Relaxed structures: F-43m InSb(110) on P-3m1 ZrSe2(0001)

4 cells of InSb(110) on 10 of ZrSe2(0001), with [001] along [1-100]; the film is strained by +2.8% and +0.7% in the plane and −1.0% along its normal. The learned potential PET-MAD placed the film on the substrate, for up to three pairs of terminations. DFT then relaxed up to 6 Å on each side of the interface, with the rest of the substrate held and the rest of the film rigid, and the same atoms of each slab alone.

The strained slab of F-43m InSb(110) alone (40 In and 40 Sb atoms), relaxed in r2SCAN+rVV10:
80
Lattice="0 6.5747 0 -18.9795 0 0 0 0 34.56" pbc="T T F"
Sb -15.364 4.392 6.772
Sb -10.621 4.395 6.768
Sb -5.875 4.393 6.77
Sb -1.132 4.391 6.771
In -17.74 3.065 7.574
In -12.995 3.065 7.571
In -8.251 3.067 7.574
In -3.507 3.065 7.57
In -15.359 5.838 9.231
In -10.614 5.837 9.23
In -5.87 5.837 9.231
In -1.127 5.837 9.23
Sb -17.734 0.864 9.313
Sb -12.986 0.863 9.31
Sb -8.243 0.864 9.312
Sb -3.498 0.865 9.31
In -17.738 2.592 11.568
In -12.993 2.592 11.568
In -8.249 2.592 11.568
In -3.504 2.592 11.568
Sb -15.366 4.199 11.568
Sb -10.621 4.199 11.568
Sb -5.876 4.199 11.568
Sb -1.131 4.199 11.568
Sb -17.738 0.912 13.853
Sb -12.993 0.912 13.853
Sb -8.248 0.912 13.853
Sb -3.504 0.912 13.853
In -15.366 5.879 13.853
In -10.621 5.879 13.853
In -5.876 5.879 13.853
In -1.131 5.879 13.853
In -17.738 2.592 16.138
In -12.993 2.592 16.138
In -8.249 2.592 16.138
In -3.504 2.592 16.138
Sb -15.366 4.199 16.138
Sb -10.621 4.199 16.138
Sb -5.876 4.199 16.138
Sb -1.131 4.199 16.138
Sb -17.738 0.912 18.423
Sb -12.993 0.912 18.423
Sb -8.248 0.912 18.423
Sb -3.504 0.912 18.423
In -15.366 5.879 18.423
In -10.621 5.879 18.423
In -5.876 5.879 18.423
In -1.131 5.879 18.423
In -17.738 2.592 20.708
In -12.993 2.592 20.708
In -8.249 2.592 20.708
In -3.504 2.592 20.708
Sb -15.366 4.199 20.708
Sb -10.621 4.199 20.708
Sb -5.876 4.199 20.708
Sb -1.131 4.199 20.708
Sb -17.738 0.912 22.993
Sb -12.993 0.912 22.993
Sb -8.248 0.912 22.993
Sb -3.504 0.912 22.993
In -15.366 5.879 22.993
In -10.621 5.879 22.993
In -5.876 5.879 22.993
In -1.131 5.879 22.993
In -17.732 2.547 25.33
In -12.987 2.547 25.33
In -8.242 2.547 25.33
In -3.498 2.547 25.33
Sb -15.36 4.15 25.253
Sb -10.615 4.15 25.253
Sb -5.87 4.15 25.253
Sb -1.125 4.15 25.253
In -15.367 6.349 26.992
In -10.622 6.349 26.992
In -5.878 6.349 26.992
In -1.133 6.349 26.992
Sb -17.736 1.1 27.792
Sb -12.991 1.1 27.792
Sb -8.246 1.1 27.792
Sb -3.502 1.1 27.792
